Relaxed point defects in Sc2MgO (R-3m)

Each is one defect in a periodic cell, named by the atoms that it adds and removes. Nearby atoms may have rearranged, and its site needn't be the most stable one. Unless it was free, the lattice is the bulk crystal's, which may come from another functional.

One interstitial He atom (HeMg13O13Sc26), relaxed in r2SCAN with the lattice free:
53
Lattice="-4.8535 -4.6703 7.6532 -6.4713 1.8681 -7.6532 1.6178 -6.5384 -7.6532" pbc="T T T"
O -6.447 -5.615 -11.459
O -3.257 -5.62 -11.459
O -4.853 -2.811 -11.476
Sc -4.856 -4.662 -10.253
Mg -4.639 -1.062 -7.695
Mg -1.588 -6.56 -7.643
Mg -8.058 -6.482 -7.647
Mg -4.853 -6.538 -7.645
Mg -3.202 -3.791 -7.647
Mg -6.467 -3.7 -7.643
He -6.471 0 -7.013
Sc -6.471 0 -5.057
Sc -8.087 -8.41 -5.029
Sc -4.86 -8.41 -5.036
Sc -1.615 -8.403 -5.029
Sc -9.71 -5.612 -5.036
Sc -6.471 -5.597 -5.036
Sc -3.229 -5.609 -5.036
Sc -0.004 -5.603 -5.028
Sc -8.088 -2.806 -5.028
Sc -4.858 -2.802 -5.029
Sc -1.623 -2.796 -5.036
Sc -3.233 0.003 -5.028
O -6.467 -7.475 -3.83
O -3.236 -7.467 -3.83
O -8.092 -4.677 -3.826
O -4.858 -4.673 -3.83
O -1.622 -4.665 -3.826
O -3.243 -1.864 -3.822
O -6.474 -1.842 -3.805
Sc -6.467 -9.349 -2.618
Sc -3.233 -9.323 -2.633
Sc -8.075 -6.55 -2.633
Sc -4.853 -6.538 -2.632
Sc -1.613 -6.531 -2.618
Sc -9.705 -3.74 -2.618
Sc -6.481 -3.735 -2.618
Sc -3.253 -3.743 -2.633
Sc -0.004 -3.736 -2.618
Sc -8.095 -0.941 -2.6
Sc -4.844 -0.936 -2.6
Sc -1.616 -0.93 -2.618
Mg -3.231 -10.959 -0.042
Mg -4.875 -8.368 -0.005
Mg -6.427 -5.605 -0.005
Mg -3.258 -5.642 -0.005
Mg -1.836 -2.923 -0.042
Mg -8.122 -2.817 0.01
Mg -4.918 -2.803 0.006
Sc -4.845 -4.669 2.618
O -4.853 -6.538 3.831
O -6.464 -3.735 3.827
O -3.228 -3.732 3.831

One interstitial H atom (HMg16O16Sc32), relaxed in r2SCAN with the lattice free:
65
Lattice="-6.4592 -3.7292 -7.6384 0 -7.4585 7.6384 -6.4592 3.7292 7.6384" pbc="T T T"
Sc -6.458 -5.596 -5.076
Sc -8.074 -2.797 -5.033
Sc -4.843 -2.797 -5.033
Sc -6.458 -3.733 -2.621
H -6.458 -5.596 -1.9
Mg -6.458 -11.174 -0.011
Mg -11.289 -2.807 -0.011
Mg -8.074 -2.799 -0.003
Mg -4.842 -2.799 -0.003
Mg -1.627 -2.807 -0.011
Mg -9.685 0 -0.001
Mg -6.458 0.002 0.003
Mg -3.231 0 -0.001
Mg -6.458 -5.596 0.065
Sc -9.686 -7.46 2.61
Sc -6.458 -7.465 2.599
Sc -3.23 -7.46 2.61
Sc -11.301 -4.665 2.606
Sc -8.077 -4.661 2.599
Sc -4.84 -4.661 2.599
Sc -1.615 -4.665 2.606
Sc -9.686 -1.867 2.606
Sc -6.458 -1.868 2.61
Sc -3.231 -1.867 2.606
Sc -8.075 0.929 2.614
Sc -4.842 0.929 2.614
O -9.687 -9.32 3.815
O -6.458 -9.314 3.81
O -3.229 -9.32 3.815
O -11.297 -6.531 3.815
O -8.074 -6.529 3.816
O -4.842 -6.529 3.816
O -1.619 -6.531 3.815
O -9.678 -3.737 3.81
O -6.458 -3.729 3.816
O -3.238 -3.737 3.81
O -11.315 -0.942 3.805
O -8.068 -0.938 3.815
O -4.848 -0.938 3.815
O -1.601 -0.942 3.805
O -6.458 1.863 3.818
Sc -8.07 -8.394 5.025
Sc -4.846 -8.394 5.025
Sc -9.687 -5.593 5.025
Sc -6.458 -5.596 5.022
Sc -3.229 -5.593 5.025
Sc -11.304 -2.798 5.018
Sc -8.075 -2.801 5.025
Sc -4.841 -2.801 5.025
Sc -1.612 -2.798 5.018
Sc -9.694 -0.006 5.017
Sc -6.458 -0.004 5.028
Sc -3.222 -0.006 5.017
Mg -11.303 -4.665 7.636
Mg -8.07 -4.665 7.642
Mg -4.846 -4.665 7.642
Mg -1.613 -4.665 7.636
Mg -9.687 -1.866 7.636
Mg -6.458 -1.87 7.638
Mg -3.229 -1.866 7.636
Sc -6.458 -3.729 10.252
O -6.458 0.013 11.443
Sc -8.075 -4.662 12.666
Sc -4.841 -4.662 12.666
Sc -6.458 -1.86 12.655

One interstitial F atom (FMg16O16Sc32), relaxed in r2SCAN with the lattice free:
65
Lattice="-6.4732 -3.7373 -7.6564 0 -7.4746 7.6564 -6.4732 3.7373 7.6564" pbc="T T T"
Sc -6.449 -5.587 -5.059
Sc -8.061 -2.795 -5.059
Sc -4.848 -2.801 -5.05
Sc -6.459 -3.731 -2.655
Mg -6.435 -5.59 -0.009
Mg -8.057 -2.781 -0.009
Mg -4.853 -2.804 -0.027
Mg -9.698 -5.601 0.22
Sc -3.224 -1.864 2.544
Sc -9.698 -7.49 2.608
Sc -6.469 -7.465 2.602
Sc -3.224 -7.464 2.606
Sc -11.334 -4.657 2.608
Sc -8.062 -4.657 2.608
Sc -4.836 -4.684 2.597
Sc -1.613 -4.684 2.597
Sc -9.698 -1.873 2.602
Sc -6.473 -1.849 2.597
Sc -8.074 0.936 2.606
Sc -4.861 0.942 2.597
O -9.698 -9.323 3.813
O -6.457 -9.326 3.806
O -11.314 -6.534 3.812
O -8.081 -6.534 3.812
O -4.851 -6.545 3.806
O -12.921 -3.74 3.813
O -9.698 -3.735 3.812
O -6.475 -3.74 3.813
O -3.224 -3.677 3.814
O -4.794 -0.958 3.814
O -1.655 -0.958 3.814
O -11.303 -0.932 3.806
O -8.092 -0.932 3.806
Sc -8.071 -8.406 5.022
Sc -4.842 -8.405 5.019
Sc -9.698 -5.601 5.015
Sc -6.455 -5.607 5.022
Sc -3.224 -5.604 5.001
Sc -11.314 -2.79 5.022
Sc -8.082 -2.79 5.022
Sc -4.913 -2.839 5
Sc -1.536 -2.839 5
Sc -9.698 0.006 5.019
Sc -6.464 0.006 5.001
Sc -3.224 0.085 5
F -3.224 -1.864 5.913
Mg -12.937 -7.471 7.644
Mg -9.698 -7.47 7.644
Mg -6.459 -7.471 7.644
Mg -3.224 -7.458 7.63
Mg -11.316 -4.667 7.644
Mg -8.079 -4.667 7.644
Mg -4.846 -4.695 7.648
Mg -1.603 -4.695 7.648
Mg -9.698 -1.861 7.644
Mg -6.487 -1.853 7.648
Mg -8.069 0.933 7.63
Mg -4.865 0.956 7.648
Sc -6.453 -3.728 10.259
O -9.698 -5.601 11.462
O -6.465 -5.589 11.462
O -8.071 -2.808 11.462
Sc -8.081 -4.668 12.675
Sc -4.851 -4.669 12.679
Sc -6.467 -1.87 12.679

One interstitial B atom (BMg16O16Sc32), relaxed in r2SCAN with the lattice free:
65
Lattice="-6.4547 -3.7266 -7.6809 0 -7.4533 7.6809 -6.4547 3.7266 7.6809" pbc="T T T"
Sc -6.491 -5.613 -5.144
Sc -8.091 -2.809 -5.074
Sc -4.863 -2.793 -5.144
Sc -6.435 -3.766 -2.673
B -4.863 -4.673 -1.192
Mg -4.863 -8.354 -0.037
Mg -6.537 -5.639 0.02
Mg -8.051 -2.832 -0.037
Mg -1.675 -2.832 -0.037
Mg -4.863 -2.74 0.02
Mg -6.475 -0.01 -0.015
Mg -3.252 -0.01 -0.015
Sc -4.863 -4.673 2.501
Sc -9.69 -1.886 2.537
Sc -9.709 -7.47 2.628
Sc -6.481 -7.469 2.603
Sc -3.245 -7.469 2.603
Sc -11.318 -4.673 2.607
Sc -8.093 -4.676 2.603
Sc -1.633 -4.676 2.603
Sc -6.475 -1.874 2.603
Sc -3.251 -1.874 2.603
Sc -8.09 0.917 2.607
Sc -4.863 0.923 2.628
O -11.318 -0.946 3.625
O -6.457 -9.333 3.795
O -3.269 -9.333 3.795
O -8.085 -6.533 3.816
O -4.863 -6.511 3.808
O -1.642 -6.533 3.816
O -6.456 -3.754 3.808
O -3.271 -3.754 3.808
O -9.696 -3.723 3.795
O -0.031 -3.723 3.795
O -8.102 -0.962 3.795
O -4.863 -0.953 3.816
O -1.625 -0.962 3.795
O -6.485 1.844 3.821
O -3.242 1.844 3.821
Sc -8.078 -8.401 5.03
Sc -4.863 -8.385 5.008
Sc -9.699 -5.593 5.03
Sc -6.479 -5.606 5.024
Sc -3.248 -5.606 5.024
Sc -11.318 -2.761 5.008
Sc -8.078 -2.817 5.008
Sc -4.863 -2.807 5.024
Sc -1.649 -2.817 5.008
Sc -9.746 -0.039 5.008
Sc -6.485 -0.025 5.03
Sc -3.242 -0.025 5.03
Mg -9.683 -7.456 7.63
Mg -0.043 -7.456 7.63
Mg -4.863 0.893 7.631
Mg -8.086 -4.673 7.665
Mg -4.863 -4.673 7.685
Mg -1.641 -4.673 7.665
Mg -9.644 -1.913 7.701
Mg -6.474 -1.882 7.665
Mg -3.252 -1.882 7.665
Sc -6.472 -3.744 10.309
O -4.863 -2.8 11.502
Sc -8.103 -4.674 12.71
Sc -4.863 -4.673 12.726
Sc -6.482 -1.866 12.71

One interstitial Cl atom (ClMg16O16Sc32), relaxed in r2SCAN with the lattice free:
65
Lattice="-6.4859 -3.7447 -7.6634 0 -7.4893 7.6634 -6.4859 3.7447 7.6634" pbc="T T T"
Sc -6.485 -5.596 -5.053
Sc -8.115 -2.793 -5.049
Sc -4.855 -2.793 -5.049
Sc -6.485 -3.689 -2.679
Cl -6.485 -7.461 -0.97
Mg -6.485 -11.213 0.001
Mg -9.734 -5.587 0.001
Mg -3.235 -5.587 0.001
Mg -8.14 -2.717 -0.031
Mg -4.829 -2.717 -0.031
Mg -9.689 -0.035 -0.031
Mg -3.28 -0.035 -0.031
Mg -6.485 -5.185 0.084
Sc -6.485 -7.463 2.538
Sc -9.742 -7.464 2.614
Sc -3.227 -7.464 2.614
Sc -11.354 -4.651 2.611
Sc -1.615 -4.651 2.611
Sc -8.112 -4.641 2.615
Sc -4.857 -4.641 2.615
Sc -9.723 -1.843 2.613
Sc -6.485 -1.849 2.596
Sc -3.246 -1.843 2.613
Sc -8.109 0.964 2.596
Sc -4.861 0.964 2.596
O -6.485 -9.311 3.793
O -8.085 -6.539 3.793
O -4.884 -6.539 3.793
O -9.726 -3.71 3.804
O -6.485 -3.703 3.811
O -3.243 -3.71 3.804
O -11.341 -0.912 3.802
O -8.096 -0.904 3.815
O -4.873 -0.904 3.815
O -1.628 -0.912 3.802
Sc -8.106 -8.399 4.993
Sc -4.863 -8.399 4.993
Sc -9.702 -5.605 4.985
Sc -6.485 -5.59 4.993
Sc -3.268 -5.605 4.985
Sc -11.319 -2.763 5.016
Sc -8.113 -2.782 5.03
Sc -4.857 -2.782 5.03
Sc -1.651 -2.763 5.016
Sc -9.731 0.021 5.029
Sc -6.485 0.026 5.02
Sc -3.238 0.021 5.029
Mg -6.485 -7.462 7.616
Mg -8.034 -4.658 7.633
Mg -4.936 -4.658 7.633
Mg -11 -4.856 7.749
Mg -1.97 -4.856 7.749
Mg -6.485 -1.832 7.657
Mg -8.093 0.955 7.657
Mg -4.876 0.955 7.657
Sc -6.485 -3.723 10.277
O -6.485 0.027 11.433
O -9.715 -5.597 11.474
O -6.485 -5.602 11.479
O -3.255 -5.597 11.474
O -8.1 -2.787 11.467
O -4.869 -2.787 11.467
Sc -8.103 -4.648 12.693
Sc -4.866 -4.648 12.693
Sc -6.485 -1.88 12.68

One interstitial C atom (CMg16O16Sc32), relaxed in r2SCAN with the lattice free:
65
Lattice="-6.4693 -3.7351 -7.6905 -0.0142 -7.4709 7.7029 -6.4771 3.7231 7.7029" pbc="T T T"
Sc -6.434 -5.602 -5.119
Sc -8.063 -2.781 -5.119
Sc -4.796 -2.775 -5.113
Sc -6.404 -3.704 -2.687
Mg -4.834 -2.798 -0.058
Mg -8.044 -8.44 -0.022
Mg -6.396 -5.585 0.013
Mg -11.325 -2.756 -0.022
Mg -8.029 -2.757 0.013
Mg -9.672 -5.591 0.208
Sc -3.21 -1.86 2.498
Sc -9.689 -7.471 2.62
Sc -6.457 -7.451 2.604
Sc -3.212 -7.455 2.58
Sc -11.309 -4.665 2.62
Sc -8.051 -4.655 2.632
Sc -4.827 -4.679 2.599
Sc -1.605 -4.669 2.595
Sc -9.676 -1.877 2.604
Sc -6.46 -1.851 2.599
Sc -8.057 0.936 2.58
Sc -4.84 0.935 2.595
O -9.683 -9.342 3.82
O -6.455 -9.33 3.809
O -11.312 -6.538 3.817
O -8.062 -6.543 3.824
O -4.844 -6.528 3.808
O -12.926 -3.725 3.82
O -9.692 -3.72 3.824
O -6.43 -3.719 3.829
O -3.219 -3.689 3.764
O -4.799 -0.953 3.764
O -11.302 -0.935 3.809
O -8.069 -0.941 3.808
C -1.583 -0.921 3.755
Sc -8.073 -8.403 5.033
Sc -4.822 -8.385 5.005
Sc -9.684 -5.598 5.032
Sc -6.437 -5.587 5.037
Sc -3.212 -5.629 4.989
Sc -11.308 -2.8 5.033
Sc -8.051 -2.791 5.037
Sc -9.667 0.006 5.005
Sc -6.476 0.023 4.989
Sc -4.824 -2.792 5.07
Sc -1.643 -2.751 5.056
Sc -3.198 -0.057 5.056
O -3.257 -1.887 5.976
Mg -12.916 -7.464 7.628
Mg -3.22 -7.449 7.6
Mg -8.055 0.926 7.6
Mg -9.688 -7.467 7.668
Mg -6.443 -7.476 7.662
Mg -11.305 -4.666 7.668
Mg -8.069 -4.665 7.665
Mg -4.837 -4.722 7.685
Mg -9.69 -1.852 7.662
Mg -6.502 -1.838 7.685
Sc -6.441 -3.726 10.286
O -9.693 -5.603 11.48
O -6.44 -5.586 11.503
O -8.051 -2.794 11.503
Sc -8.072 -4.667 12.695
Sc -4.825 -4.677 12.717
Sc -6.457 -1.85 12.717
